Relaxed surfaces of Si2Mg2K3NaO8 (Pca21)

Miller indices refer to the conventional cell with roughly a = 10.7 Å, b = 5.4 Å, c = 15.2 Å. A slab's termination, or an adsorbate's site, needn't be the most stable one. Unless it was free, the lattice is the bulk crystal's, which may come from another functional.

A (101) slab (24 K, 16 Mg, 8 Na, 64 O and 16 Si atoms), relaxed in r2SCAN+rVV10 with the first 66 atoms held:
128
Lattice="5.3739 0 0 0 18.7678 0 0 0 33.2222" pbc="T T F"
Na 0.204 2.379 12.2
K 2.561 7.017 12.183
Mg 2.794 0.706 12.979
Mg 0.064 14.803 13.12
O 3.438 2.545 13.193
Mg 5.31 5.488 13.217
O 1.356 4.172 13.327
O 0.901 9.79 13.279
Mg 2.794 10.305 13.284
O 1.588 13.617 13.269
O 0.516 16.665 13.374
O 0.901 0.537 13.466
O 0.544 7.182 13.876
O 3.872 8.877 14
Si 2.721 3.714 14.111
O 3.872 18.32 14.084
Si 0.104 8.708 14.241
Si 0.104 18.036 14.162
O 3.786 4.949 14.284
O 4.018 14.257 14.322
O 3.006 11.777 14.538
Si 2.653 13.365 14.49
K 5.222 2.312 15.338
K 2.648 16.384 15.348
K 2.648 7.037 15.399
K 0.152 11.739 15.399
O 2.368 3.136 15.591
O 0.544 17.868 15.722
O 0.516 8.991 15.797
O 1.936 13.838 15.899
K 2.561 0.64 16.446
Na 5.169 14.718 16.389
Na 5.169 5.496 16.62
K 2.813 10.134 16.603
Mg 2.58 3.823 17.399
Mg 5.31 17.92 17.539
O 1.936 5.663 17.613
Mg 0.064 8.605 17.636
O 4.018 7.289 17.747
O 4.473 12.907 17.699
Mg 2.58 13.422 17.704
O 3.786 16.735 17.688
O 4.858 1.015 17.793
O 4.473 3.654 17.886
O 4.83 10.299 18.296
O 1.502 11.995 18.42
O 1.502 2.67 18.503
Si 2.653 6.831 18.531
Si 5.27 2.386 18.582
O 1.588 8.067 18.703
Si 5.27 11.825 18.66
O 1.356 17.375 18.742
Si 2.721 16.482 18.91
O 2.368 14.894 18.958
K 2.726 0.734 19.767
K 0.152 5.43 19.757
K 2.726 10.154 19.819
K 5.222 14.857 19.819
O 3.006 6.253 20.011
O 4.83 2.217 20.142
O 4.858 12.108 20.217
O 3.438 16.955 20.319
Na 0.204 17.835 20.809
K 2.813 3.757 20.865
Na 0.204 8.613 21.039
K 2.561 13.252 21.022
Na 0.205 17.868 7.897
O 2.352 18.062 8.574
O 4.404 5.822 8.788
O 3.659 10.909 8.856
Mg 0.007 11.622 8.939
O 4.76 16.03 8.932
O 4.548 0.751 9.013
Mg 0.303 2.262 9.041
Mg 2.917 16.333 9.031
Mg 2.89 6.867 9.127
O 0.212 13.462 9.128
O 2.101 1.829 9.272
Si 2.992 0.507 9.486
Si 0.158 14.896 9.847
O 1.464 5.942 9.899
O 2.84 8.575 9.94
Si 5.336 5.35 10.021
Si 2.816 10.201 10.041
O 1.267 10.744 10.039
O 1.668 15.474 10.107
O 0.003 3.707 10.166
K 2.754 13.153 10.629
K 2.761 3.835 10.811
K 0.061 8.508 10.873
K 0.334 17.901 10.959
O 3.003 0.045 11.077
O 4.777 14.775 11.288
O 4.686 5.885 11.423
O 3.472 10.669 11.487
Na 0.204 11.525 12.013
K 2.907 16.253 12.306
Mg 2.807 6.901 21.817
Mg 0.088 2.205 21.922
O 3.389 8.738 22.014
O 1.579 0.972 22.057
Mg 5.285 11.771 22.071
O 0.872 16.053 22.144
Mg 2.787 16.538 22.129
O 1.224 10.316 22.203
O 0.584 4.029 22.389
O 0.969 6.696 22.513
O 0.575 13.453 22.785
O 3.891 5.698 22.88
Si 2.654 9.918 22.925
O 3.639 11.22 22.898
O 3.846 15.087 22.904
O 3.994 1.749 23.121
Si 0.113 5.426 23.136
Si 0.104 14.978 23.164
Si 2.627 0.844 23.335
O 3.024 18.019 23.436
K 0.211 18.049 24.102
K 5.227 9.011 24.155
K 2.75 3.861 24.285
O 2.434 9.382 24.437
K 2.562 12.998 24.361
O 1.854 1.395 24.656
Na 0.122 2.767 24.685
O 0.391 5.187 24.732
O 0.467 15.375 24.705
K 2.456 6.919 24.945
K 3.022 16.109 25.225

A (100) slab (12 K, 8 Mg, 4 Na, 32 O and 8 Si atoms), relaxed in r2SCAN+rVV10 with the first 20 atoms held:
64
Lattice="5.3739 0 0 0 15.337 0 0 0 27.6656" pbc="T T F"
O 1.936 6.19 12.177
O 4.83 1.917 12.258
O 0.516 9.956 12.611
O 4.018 7.442 13.224
O 3.006 12.959 13.188
O 1.588 15.194 13.212
Si 2.653 6.615 13.601
K 2.813 2.758 13.737
Mg 0.064 0.912 13.773
K 0.152 4.763 13.795
Mg 0.064 8.581 13.892
K 2.813 10.426 13.929
K 0.152 12.432 13.87
Si 2.653 14.284 14.065
O 4.018 15.11 14.441
O 3.006 5.29 14.477
O 1.588 7.526 14.454
O 0.516 2.288 15.054
O 4.83 9.585 15.408
O 1.936 13.858 15.489
K 5.209 13.376 6.79
O 2.437 12.934 7.442
O 3.669 15.275 7.872
Si 2.6 14.187 8.453
Mg 5.137 0.863 8.575
K 2.421 10.745 8.706
O 1.137 14.911 8.721
O 4.991 2.357 9.651
O 3.152 13.71 9.945
O 0.237 9.095 10.125
Na 0.016 13.591 10.232
O 0.998 11.681 10.716
K 2.626 0.877 10.915
Si 5.307 2.971 11.109
K 2.67 8.611 11.104
Si 0.048 10.386 11.105
O 3.864 10.883 11.123
O 1.528 3.238 11.347
O 4.541 4.442 11.288
Mg 2.679 4.675 11.282
Na 5.311 6.85 11.307
Mg 2.716 12.41 11.322
Mg 2.716 4.741 16.344
O 1.528 10.907 16.319
O 4.541 12.11 16.378
Mg 2.679 12.344 16.383
Na 5.311 14.518 16.358
O 3.864 3.214 16.543
K 2.67 0.943 16.562
Si 0.048 2.717 16.56
Si 5.307 10.64 16.557
K 2.626 8.546 16.75
O 0.998 4.012 16.95
Na 0.016 5.922 17.434
O 0.237 1.426 17.541
O 3.152 6.041 17.721
O 4.991 10.026 18.014
O 1.137 7.242 18.945
K 2.421 3.076 18.96
Mg 5.137 8.531 19.09
Si 2.6 6.518 19.212
O 3.669 7.607 19.793
O 2.437 5.265 20.223
K 5.209 5.707 20.876

A (101) slab (24 K, 16 Mg, 8 Na, 64 O and 16 Si atoms), relaxed in r2SCAN+rVV10 with the first 66 atoms held:
128
Lattice="5.3739 0 0 0 18.7678 0 0 0 33.0821" pbc="T T F"
K 2.813 16.29 12.043
Na 0.204 2.379 12.217
K 2.561 7.017 12.2
Mg 2.794 0.706 12.996
Mg 0.064 14.803 13.136
O 3.438 2.545 13.21
Mg 5.31 5.488 13.234
O 1.356 4.172 13.344
O 0.901 9.79 13.296
Mg 2.794 10.305 13.301
O 1.588 13.617 13.285
O 0.516 16.665 13.391
O 0.901 0.537 13.483
O 0.544 7.182 13.893
O 3.872 8.877 14.017
Si 2.721 3.714 14.128
O 3.872 18.32 14.1
Si 0.104 18.036 14.179
O 3.786 4.949 14.301
Si 0.104 8.708 14.258
O 4.018 14.257 14.339
Si 2.653 13.365 14.507
O 3.006 11.777 14.555
K 5.222 2.312 15.355
K 2.648 7.037 15.416
K 0.152 11.739 15.416
K 2.648 16.384 15.365
O 2.368 3.136 15.608
O 0.544 17.868 15.739
O 0.516 8.991 15.814
O 1.936 13.838 15.916
Na 5.169 14.718 16.406
K 2.561 0.64 16.462
Na 5.169 5.496 16.637
K 2.813 10.134 16.62
Mg 2.58 3.823 17.416
O 1.936 5.663 17.63
Mg 5.31 17.92 17.556
Mg 0.064 8.605 17.653
O 4.473 12.907 17.716
Mg 2.58 13.422 17.721
O 3.786 16.735 17.705
O 4.858 1.015 17.81
O 4.018 7.289 17.764
O 4.473 3.654 17.903
O 4.83 10.299 18.313
O 1.502 11.995 18.437
O 1.502 2.67 18.52
Si 2.653 6.831 18.548
Si 5.27 2.386 18.599
O 1.588 8.067 18.72
Si 5.27 11.825 18.677
O 1.356 17.375 18.759
Si 2.721 16.482 18.927
O 2.368 14.894 18.975
K 2.726 0.734 19.784
K 0.152 5.43 19.774
K 2.726 10.154 19.836
K 5.222 14.857 19.836
O 3.006 6.253 20.028
O 4.83 2.217 20.159
O 4.858 12.108 20.234
O 3.438 16.955 20.336
Na 0.204 17.835 20.826
K 2.813 3.757 20.882
K 2.561 13.252 21.039
K 3.019 4.13 7.763
Na 0.104 17.923 7.845
O 2.231 18.203 8.578
O 4.396 6.263 8.714
Mg 2.785 16.41 8.834
Mg 0.313 2.213 8.936
O 3.611 10.705 8.859
O 4.628 16.154 8.944
Mg 5.216 11.664 9.017
O 5.205 13.524 8.997
O 4.511 0.762 9.055
Mg 2.786 7.142 9.105
O 2.15 2.009 9.271
Si 2.94 0.596 9.503
O 1.541 5.777 9.493
O 5.074 3.848 9.582
Si 0.026 14.929 9.745
Si 5.338 5.464 9.778
O 1.591 15.406 9.825
Si 2.706 10.276 10.125
O 1.216 10.953 10.109
O 2.54 8.644 10.173
K 2.703 13.25 10.768
K 2.782 3.913 11.008
K 5.297 8.681 11.011
K 0.229 17.881 11.006
O 2.898 0.145 11.075
O 4.905 5.833 11.311
O 4.829 14.826 11.269
O 3.463 10.765 11.503
Na 0.193 11.653 12.197
Mg 2.764 6.881 21.847
Na 0.068 8.528 21.752
O 1.523 0.908 22.003
Mg 0.055 2.17 21.962
Mg 5.252 11.79 22.093
O 3.231 8.737 22.197
O 0.926 16.048 22.152
Mg 2.827 16.566 22.196
O 0.578 3.996 22.341
O 1.156 10.371 22.394
O 0.96 6.613 22.542
O 3.897 14.999 22.592
O 0.655 13.433 22.714
O 3.867 5.646 22.83
O 3.613 11.283 22.967
Si 0.092 14.931 23.044
O 3.864 1.866 23.068
Si 0.074 5.35 23.134
Si 2.602 9.996 23.083
Si 2.582 0.841 23.285
O 3.125 18.076 23.377
K 2.683 3.878 24.34
K 2.694 13.65 24.48
K 0.241 17.811 24.461
O 1.752 1.369 24.584
O 2.422 9.569 24.64
O 0.307 15.182 24.629
Na 0.013 2.701 24.732
O 0.314 5.078 24.725
K 2.342 7.038 24.87
K 5.196 10.117 24.853

A (012) slab (36 K, 24 Mg, 12 Na, 96 O and 24 Si atoms), relaxed in r2SCAN+rVV10 with the first 70 atoms held:
192
Lattice="10.817 0 0 0 18.728 0 0 0 28.8464" pbc="T T F"
Na 5.268 4.055 12.181
Na 0.141 13.419 12.181
K 8.209 8.72 12.265
K 8.017 18.084 12.265
Na 10.676 3.82 12.516
K 2.8 8.575 12.471
Na 5.549 13.184 12.516
K 2.608 17.939 12.471
O 5.294 6.285 12.893
O 0.114 15.649 12.893
O 8.721 2.491 12.991
O 7.504 11.856 12.991
O 2.083 2.29 13.132
O 10.766 7.58 13.067
O 3.325 11.654 13.132
O 5.46 16.944 13.067
K 8.15 5.551 13.293
K 8.075 14.915 13.293
K 5.377 0.811 13.391
K 0.032 10.175 13.391
K 10.785 0.766 13.454
K 2.742 5.376 13.542
K 5.44 10.13 13.454
K 2.667 14.74 13.542
O 4.36 3.184 14.184
O 1.049 12.548 14.184
O 10.703 5.251 14.369
Si 5.456 7.005 14.371
O 6.891 7.787 14.416
O 5.523 14.615 14.369
Si 10.769 16.369 14.371
O 9.334 17.151 14.416
Si 2.936 2.424 14.527
Si 0.048 6.885 14.542
Si 2.472 11.788 14.527
Si 5.36 16.249 14.542
Si 8.345 2.385 14.583
O 4.279 8.106 14.605
Si 7.881 11.749 14.583
O 1.129 17.47 14.605
O 7.492 1.028 14.933
O 8.734 10.392 14.933
O 7.468 3.673 15.054
O 8.757 13.037 15.054
O 3.313 0.964 15.171
O 2.096 10.328 15.171
O 1.483 7.195 15.261
O 3.926 16.559 15.261
O 9.768 2.322 15.414
O 6.457 11.686 15.414
Mg 5.595 3.945 15.503
O 5.357 5.856 15.527
O 9.688 7.482 15.497
Mg 10.631 13.309 15.503
O 0.051 15.221 15.527
O 6.538 16.846 15.497
O 2.06 3.307 15.577
Mg 8.172 8.654 15.575
O 3.349 12.671 15.577
Mg 8.053 18.018 15.575
Mg 0.186 3.822 15.679
Mg 2.764 8.58 15.68
Mg 5.222 13.186 15.679
Mg 2.645 17.944 15.68
Na 5.268 0.971 16.582
Na 0.141 10.335 16.582
K 8.209 5.636 16.666
K 8.017 15 16.666
K 2.8 5.491 16.872
K 2.608 14.855 16.872
K 10.075 16.306 7.997
K 2.633 12.015 8.138
K 2.744 2.646 8.164
O 8.392 5.583 8.546
Na 6.187 7.008 8.456
O 7.716 14.899 8.542
O 10.727 18.702 8.529
O 4.931 1.276 8.637
Na 10.711 6.469 8.602
O 5.591 9.177 8.582
O 0.479 10.62 8.623
Na 5.47 15.822 8.605
O 1.95 5.213 8.74
O 3.449 14.568 8.724
K 10.389 3.591 8.922
K 8.349 9.207 8.854
K 5.793 12.943 8.939
K 7.894 18.534 8.924
K 5.745 3.715 8.959
K 10.502 13.04 9.024
K 2.878 8.477 9.108
K 2.536 17.838 9.163
O 4.363 6.173 9.705
O 1.059 15.51 9.726
O 10.754 8.345 9.942
O 5.449 17.712 9.945
Si 10.796 0.69 9.982
Si 2.915 5.413 10.043
Si 5.442 9.993 9.978
O 4.202 11.085 9.953
Si 2.507 14.756 10.047
Si 5.178 0.62 10.093
O 1.177 1.819 10.05
Si 0.226 9.976 10.085
Si 8.251 5.575 10.167
Si 7.931 14.922 10.156
O 9.395 1.496 10.27
O 6.809 10.855 10.266
O 7.372 6.888 10.609
O 8.813 16.245 10.572
O 3.374 3.967 10.7
O 2.066 13.298 10.687
O 8.735 13.604 10.748
O 7.471 4.245 10.767
O 9.769 5.546 10.842
O 9.75 10.67 10.847
O 6.476 1.289 10.868
O 6.434 14.889 10.872
O 3.887 0.83 11.07
Mg 5.477 7.034 11.123
O 1.515 10.178 11.063
O 3.316 15.68 11.146
Mg 10.713 16.387 11.089
O 0.269 18.292 11.149
Mg 8.002 2.421 11.194
O 2.108 6.334 11.15
O 5.127 8.931 11.193
Mg 2.81 11.592 11.246
Mg 8.207 11.78 11.192
Mg 2.623 2.269 11.262
Mg 0.256 6.946 11.285
Mg 5.156 16.306 11.294
Na 10.744 0.546 16.576
Na 5.63 10.093 16.814
O 5.31 3.099 17.304
O 0.147 12.487 17.293
O 7.529 8.592 17.402
O 8.806 18.23 17.375
O 10.599 4.486 17.541
O 5.635 13.821 17.473
O 1.811 18.221 17.524
K 8.176 2.34 17.612
O 3.229 8.333 17.561
K 0.085 7.203 17.674
K 8.062 11.861 17.826
K 2.668 2.378 18.036
K 5.43 7.031 17.966
K 10.727 16.332 18.009
K 5.466 16.417 17.968
K 2.695 11.669 18.165
O 4.259 0.072 18.367
O 6.825 4.757 18.677
O 1.115 9.419 18.67
O 5.448 11.452 18.678
O 9.428 14.057 18.727
Si 5.484 3.844 18.759
Si 0.018 13.248 18.76
Si 2.839 18.1 18.82
O 10.684 2.217 18.904
Si 5.443 13.093 18.937
O 1.207 14.338 18.922
Si 8.358 18.008 18.949
Si 10.749 3.839 19.041
O 4.224 4.842 18.99
Si 2.508 8.615 19.01
Si 7.968 8.608 18.993
O 7.832 16.491 19.155
O 3.112 16.556 19.197
O 7.187 0.36 19.298
O 8.957 9.847 19.254
O 8.801 7.211 19.369
Mg 5.437 0.933 19.559
O 4.018 13.516 19.572
Mg 0.403 0.566 19.661
O 1.304 4.342 19.74
Mg 8.119 5.513 19.738
O 2.051 7.174 19.689
Mg 10.668 10.402 19.676
O 6.59 8.652 19.849
Mg 8.034 14.722 19.772
Mg 2.751 14.826 19.834
Mg 2.769 5.455 19.931
Mg 5.257 9.996 19.894
O 6.669 13.486 19.91
O 9.644 18.317 19.904
O 2.215 0.258 20.023
O 5.609 2.758 19.958
O 3.465 9.453 19.985
O 0.135 12.193 19.968
O 9.548 4.346 20.058
Na 10.813 6.446 20.447
K 8.417 2.017 20.871

A (201) slab (24 K, 16 Mg, 8 Na, 64 O and 16 Si atoms), relaxed in r2SCAN+rVV10 with the first 54 atoms held:
128
Lattice="5.3739 0 0 0 32.5253 0 0 0 26.937" pbc="T T F"
O 1.588 4.606 11.502
O 3.786 20.869 11.502
O 4.83 6.866 11.716
O 0.544 23.128 11.716
K 0.152 1.782 11.799
K 5.222 18.044 11.799
O 4.473 9.537 11.851
O 0.901 25.799 11.851
Mg 2.58 10.031 11.995
Mg 2.794 26.294 11.995
O 3.006 2.505 12.267
O 1.502 8.463 12.296
O 2.368 18.768 12.267
O 3.872 24.726 12.296
K 2.561 16.134 12.411
K 2.813 32.396 12.411
Si 5.27 8.235 12.482
Si 0.104 24.497 12.482
O 3.786 13.224 12.881
O 1.588 29.486 12.881
K 2.726 6.312 13.143
Mg 5.31 14.405 13.059
K 2.648 22.574 13.143
Mg 0.064 30.668 13.059
O 2.368 11.107 13.602
O 3.006 27.37 13.602
O 4.858 16.128 13.81
O 0.516 32.391 13.81
Na 0.204 4.497 13.898
Na 5.169 20.76 13.898
Si 2.721 12.649 13.988
Si 2.653 28.911 13.988
O 4.858 8.084 14.056
O 1.356 13.553 14.068
O 0.516 24.346 14.056
O 4.018 29.816 14.068
Mg 2.794 2.675 14.194
Mg 2.58 18.938 14.194
K 5.222 10.837 14.42
K 0.152 27.1 14.42
O 0.901 2.381 14.616
O 4.473 18.643 14.616
Si 0.104 0.971 14.942
O 3.872 1.265 14.943
O 3.438 4.387 14.9
Si 5.27 17.233 14.942
O 1.502 17.528 14.943
O 1.936 20.65 14.9
K 2.561 8.966 15.143
K 2.813 25.228 15.143
O 1.356 5.916 15.471
O 3.438 12.721 15.472
O 4.018 22.179 15.471
O 1.936 28.983 15.472
K 0.158 9.424 7.678
K 5.216 25.687 7.678
O 1.718 11.593 7.767
O 3.656 27.856 7.767
Mg 0.233 12.663 8.137
Mg 5.141 28.925 8.137
O 2.95 9.264 8.23
O 2.424 25.526 8.23
O 0.408 14.436 8.643
O 4.966 30.699 8.643
Si 2.753 10.787 8.743
Si 2.621 27.05 8.743
O 4.205 11.584 8.81
O 1.169 27.847 8.81
Na 5.211 2.68 8.997
Na 0.162 18.942 8.997
Mg 2.63 0.864 9.439
Mg 2.744 17.127 9.439
O 4.486 0.652 9.523
O 0.888 16.914 9.523
O 1.948 2.616 9.765
Si 0.117 15.466 9.841
O 3.426 18.879 9.765
Si 5.257 31.729 9.841
O 3.908 15.829 10.001
O 1.466 32.091 10.001
K 2.8 7.673 10.143
K 2.574 23.935 10.143
O 2.11 10.834 10.273
O 3.264 27.097 10.273
O 4.03 4.091 10.354
K 2.768 13.472 10.385
O 1.344 20.354 10.354
K 2.606 29.735 10.385
Na 5.293 11.291 10.872
Na 0.081 27.554 10.872
Si 2.653 3.464 10.995
Mg 5.319 5.276 10.98
Si 2.721 19.727 10.995
Mg 0.055 21.538 10.98
O 0.629 14.862 11.257
O 4.745 31.124 11.257
K 2.697 15.358 15.713
K 2.677 31.621 15.713
Mg 5.358 7.31 15.799
Mg 0.016 23.573 15.799
Si 2.737 5.298 16.117
Na 0.095 13.435 16.086
Si 2.637 21.561 16.117
Na 5.279 29.697 16.086
O 0.526 0.353 16.388
O 4.848 16.616 16.388
O 3.76 6.511 16.479
O 1.614 22.774 16.479
O 0.691 8.846 16.685
O 4.683 25.108 16.685
O 0.837 11.498 16.878
Mg 2.711 11.579 16.872
Mg 2.663 27.842 16.872
O 4.537 27.761 16.878
O 3.906 10.223 17.197
O 1.468 26.486 17.197
K 2.511 1.852 17.274
K 5.276 4.352 17.338
K 2.863 18.115 17.274
K 0.098 20.614 17.338
O 2.474 4.329 17.379
O 2.9 20.592 17.379
Si 0.137 10.109 17.578
Si 5.237 26.372 17.578
K 2.674 8.487 18.771
K 2.7 24.75 18.771
O 0.508 9.933 19.099
O 4.866 26.195 19.099
